Relaxed structures: Zn0.25Cd0.75Se/Zn0.4375Cd0.125Mg0.4375Se on Zn0.25Cd0.75Se(001)

Each layer is strained to the substrate's lattice, and an alloy is one quasirandom cell.

Bulk Zn0.4375Cd0.125Mg0.4375Se, strained in its (001) plane (2 Cd, 7 Mg, 16 Se and 7 Zn atoms), relaxed in r2SCAN+rVV10:
32
Lattice="8.4825 0 0 0 8.4825 0 0 0 11.194" pbc="T T T"
Zn 4.261 0.033 0.735
Zn 8.453 0.037 0.761
Mg 4.271 4.21 0.753
Cd 8.464 4.205 0.751
Se 2.12 0.078 2.041
Se 6.353 8.48 2.107
Se 2.169 4.181 2.214
Se 6.327 4.248 2.275
Zn 2.114 2.073 3.474
Zn 6.365 2.072 3.483
Mg 2.117 6.417 3.496
Zn 6.367 6.413 3.514
Se 0.001 2.053 4.804
Se 4.237 2.104 4.772
Se 4.305 6.371 4.862
Se 8.414 6.431 4.894
Mg 4.266 0.029 6.241
Zn 8.467 0.034 6.224
Mg 4.259 4.206 6.25
Mg 8.459 4.212 6.25
Se 2.063 0.003 7.577
Se 6.428 0.115 7.621
Se 6.36 4.117 7.73
Se 2.117 4.24 7.695
Mg 2.119 2.069 9.092
Zn 6.366 2.068 9.118
Mg 2.117 6.414 9.089
Cd 6.36 6.4 9.101
Se 4.31 2.05 10.499
Se 8.417 2.007 10.479
Se 4.188 6.427 10.614
Se 0.05 6.477 10.591

A superlattice of the two layers (20 Cd, 9 Mg, 48 Se and 19 Zn atoms), relaxed in r2SCAN:
96
Lattice="8.4825 0 0 0 8.4825 0 0 0 34.7683" pbc="T T T"
Cd 0.042 4.235 0.703
Cd 4.186 4.234 0.722
Zn 0.039 0.004 0.767
Cd 4.195 0.002 0.807
Se 6.48 8.48 2.142
Se 6.36 4.252 2.202
Se 2 8.478 2.312
Se 2.11 4.248 2.375
Zn 2.091 2.11 3.675
Cd 6.372 2.107 3.71
Zn 2.092 6.375 3.696
Cd 6.374 6.383 3.745
Se 0.115 2.125 5.133
Se 4.112 2.112 5.095
Se 4.103 6.369 5.141
Se 0.128 6.361 5.178
Cd 0.065 0.024 6.726
Cd 4.172 0.021 6.715
Cd 0.057 4.221 6.733
Cd 4.163 4.217 6.718
Se 6.36 0.004 8.21
Se 6.358 4.242 8.229
Se 2.12 0.115 8.381
Se 2.104 4.12 8.4
Zn 2.101 2.104 9.83
Cd 6.397 2.112 9.819
Cd 2.101 6.368 9.803
Cd 6.404 6.375 9.81
Se 4.128 2.141 11.22
Se 0.129 2.025 11.33
Se 4.242 6.34 11.324
Se 0.024 6.463 11.433
Zn 0.082 0.027 12.817
Cd 4.169 0.029 12.808
Cd 0.077 4.216 12.857
Cd 4.15 4.21 12.873
Se 6.472 0.03 14.121
Se 6.358 4.239 14.315
Se 2.025 0.008 14.378
Se 2.111 4.243 14.572
Zn 2.108 2.061 15.806
Cd 6.363 2.061 15.787
Zn 2.108 6.432 15.816
Cd 6.363 6.446 15.761
Se 0.095 2.008 17.23
Se 4.139 2.046 17.232
Se 4.139 6.446 17.238
Se 0.093 6.488 17.233
Zn 4.211 0.013 18.636
Cd 0.02 4.242 18.643
Mg 4.21 4.237 18.617
Zn 0.026 0.014 18.668
Se 2.125 0.045 20.011
Se 6.355 8.477 19.967
Se 6.31 4.252 20.112
Se 2.172 4.197 20.159
Zn 2.118 2.076 21.408
Zn 6.363 2.081 21.363
Zn 6.361 6.405 21.402
Mg 2.111 6.403 21.464
Se 4.252 2.104 22.695
Se 8.471 2.054 22.722
Se 4.319 6.367 22.793
Se 8.393 6.424 22.823
Mg 4.259 0.027 24.173
Zn 8.456 0.034 24.164
Mg 4.261 4.202 24.183
Mg 8.46 4.206 24.185
Se 2.061 0.001 25.522
Se 6.417 0.112 25.561
Se 2.119 4.239 25.622
Se 6.361 4.117 25.659
Mg 2.12 2.079 27.034
Mg 2.119 6.401 27.034
Cd 6.359 6.395 27.048
Zn 6.366 2.072 27.055
Se 8.418 2.013 28.417
Se 4.313 2.057 28.445
Se 0.052 6.469 28.539
Se 4.188 6.411 28.572
Zn 4.272 0.034 29.88
Zn 8.454 0.041 29.898
Mg 4.288 4.196 29.927
Cd 8.458 4.199 29.913
Se 2.123 0.088 31.173
Se 6.364 0.007 31.27
Se 2.171 4.161 31.372
Se 6.34 4.237 31.476
Mg 2.107 6.421 32.606
Zn 2.114 2.059 32.652
Zn 6.387 2.059 32.703
Zn 6.385 6.426 32.702
Se 0.033 1.989 34.032
Se 4.228 2.082 33.953
Se 4.274 6.395 33.969
Se 8.46 6.495 34.056
